Relaxed structures: P63/mmc K3P(0001) on Cmc21 Zn2PN3(100)

2 cells of K3P(0001) on 2 of Zn2PN3(100), with [11-20] along [010]; the film is strained by +0.7% and −3.6% in the plane and +0.9% along its normal. The learned potential PET-MAD placed the film on the substrate, for up to three pairs of terminations. DFT then relaxed up to 6 Å on each side of the interface, with the rest of the substrate held and the rest of the film rigid, and the same atoms of each slab alone.

The interface (30 K, 48 N, 26 P and 32 Zn atoms), relaxed in r2SCAN+rVV10:
136
Lattice="0 5.4378 0 -9.8398 0 0 0 0 56" pbc="T T F"
N -7.852 1.644 6.818
N -2.932 1.644 6.818
N -5.393 3.795 6.819
N -0.473 3.795 6.819
Zn -9.748 1.952 6.904
Zn -4.828 1.952 6.904
Zn -7.286 3.486 6.907
Zn -2.366 3.486 6.907
N -5.73 0.652 8.187
N -0.81 0.652 8.187
P -7.446 0.882 8.168
P -2.526 0.882 8.168
P -4.986 4.558 8.169
P -0.066 4.558 8.169
N -8.19 4.788 8.189
N -3.27 4.788 8.189
N -7.843 1.648 9.546
N -2.923 1.648 9.546
N -5.383 3.79 9.546
N -0.463 3.79 9.546
Zn -9.835 1.855 9.77
Zn -4.915 1.855 9.77
Zn -7.375 3.583 9.769
Zn -2.455 3.583 9.769
Zn -7.383 0.866 11.319
Zn -2.463 0.866 11.319
Zn -4.925 4.571 11.319
Zn -0.005 4.571 11.319
N -5.39 1.066 11.523
N -0.47 1.066 11.523
N -7.85 4.371 11.523
N -2.93 4.371 11.523
P -4.982 1.851 12.867
P -0.062 1.851 12.867
N -8.201 2.075 12.867
N -3.281 2.075 12.867
N -5.741 3.363 12.867
N -0.821 3.363 12.867
P -7.442 3.587 12.867
P -2.522 3.587 12.867
N -5.39 1.066 14.211
N -0.47 1.066 14.211
N -7.85 4.371 14.211
N -2.93 4.371 14.211
Zn -7.38 0.866 14.401
Zn -2.46 0.866 14.401
Zn -4.92 4.572 14.401
Zn -0.001 4.572 14.401
Zn -4.92 1.853 15.988
Zn -0.001 1.853 15.988
Zn -7.38 3.584 15.988
Zn -2.46 3.584 15.988
N -7.85 1.653 16.177
N -2.93 1.653 16.177
N -5.39 3.785 16.177
N -0.47 3.785 16.177
N -5.741 0.644 17.521
N -0.821 0.644 17.521
P -7.442 0.868 17.521
P -2.522 0.868 17.521
P -4.982 4.57 17.521
P -0.062 4.57 17.521
N -8.201 4.794 17.521
N -3.281 4.794 17.521
N -7.854 1.657 18.866
N -2.941 1.664 18.861
N -5.374 3.785 18.877
N -0.489 3.775 18.857
Zn -7.357 3.583 19.038
Zn -4.936 1.843 19.101
Zn -0.002 1.854 19.064
Zn -2.485 3.595 19.069
Zn -7.355 0.845 20.596
Zn -2.475 0.881 20.598
Zn -0.006 4.577 20.582
Zn -4.921 4.549 20.712
N -7.869 4.357 20.788
N -2.923 4.393 20.848
N -5.375 1.028 20.895
N -0.479 1.07 20.85
N -5.777 3.327 22.103
P -7.414 3.57 22.137
P -4.987 1.873 22.238
P -0.05 1.864 22.202
N -8.189 2.052 22.17
N -3.28 2.105 22.185
N -0.823 3.37 22.178
P -2.571 3.643 22.24
Zn -2.334 0.756 23.323
Zn -9.735 4.7 23.319
Zn -7.157 0.682 23.38
N -7.869 4.362 23.479
N -0.453 1.11 23.583
N -2.921 4.389 23.601
N -5.335 1.181 23.657
Zn -4.199 0.205 24.933
K -6.22 3.286 25.182
K -1.819 2.991 25.61
K -9.527 0.374 26.29
P -3.496 0.197 27.08
P -8.391 3.012 27.575
K -5.053 2.907 28.053
K -7.088 0.272 28.76
K -1.454 3.094 28.91
K -3.414 0.286 30.667
K -8.334 3.005 30.667
P -6.72 0.288 32.363
K -0.14 0.287 32.362
K -5.06 3.006 32.362
P -1.8 3.007 32.363
K -3.415 0.287 34.057
K -8.335 3.006 34.057
K -6.691 0.287 35.693
K -1.771 3.006 35.693
P -3.383 0.288 37.389
K -0.126 0.287 37.388
P -8.303 3.007 37.389
K -5.046 3.006 37.388
K -6.691 0.287 39.084
K -1.771 3.006 39.084
K -3.414 0.286 40.72
K -8.334 3.005 40.72
P -6.72 0.288 42.416
K -0.14 0.287 42.415
K -5.06 3.006 42.415
P -1.8 3.007 42.416
K -3.415 0.287 44.11
K -8.335 3.006 44.11
K -6.652 0.29 45.755
K -1.732 3.009 45.755
P -3.279 0.286 47.457
K -0.045 0.291 47.477
P -8.199 3.005 47.457
K -4.965 3.01 47.477
K -6.714 0.291 49.255
K -1.794 3.01 49.255

The strained slab of P63/mmc K3P(0001) alone (30 K and 10 P atoms), relaxed in r2SCAN+rVV10:
40
Lattice="0 5.4378 0 -9.8398 0 0 0 0 38.4" pbc="T T F"
K -2.621 2.954 7.319
K -6.436 0.227 7.56
K -0.118 0.244 8.561
P -3.406 0.235 9.122
P -8.222 2.963 9.257
K -5.045 2.954 9.836
K -1.524 2.969 10.727
K -7.034 0.243 10.881
K -3.444 0.242 12.511
K -8.364 2.961 12.511
P -6.75 0.244 14.206
K -0.17 0.243 14.205
K -5.089 2.962 14.205
P -1.83 2.963 14.206
K -3.445 0.243 15.901
K -8.364 2.962 15.901
K -6.721 0.243 17.536
K -1.801 2.962 17.536
P -3.413 0.244 19.232
K -0.156 0.243 19.231
P -8.333 2.963 19.232
K -5.076 2.962 19.231
K -6.721 0.243 20.928
K -1.801 2.962 20.928
K -3.444 0.242 22.564
K -8.364 2.961 22.564
P -6.75 0.244 24.259
K -0.17 0.243 24.258
K -5.089 2.962 24.258
P -1.83 2.963 24.259
K -3.445 0.243 25.954
K -8.364 2.962 25.954
K -6.682 0.246 27.598
K -1.762 2.965 27.598
P -3.309 0.242 29.3
K -0.075 0.246 29.32
P -8.229 2.961 29.3
K -4.995 2.965 29.32
K -6.744 0.247 31.098
K -1.824 2.965 31.098
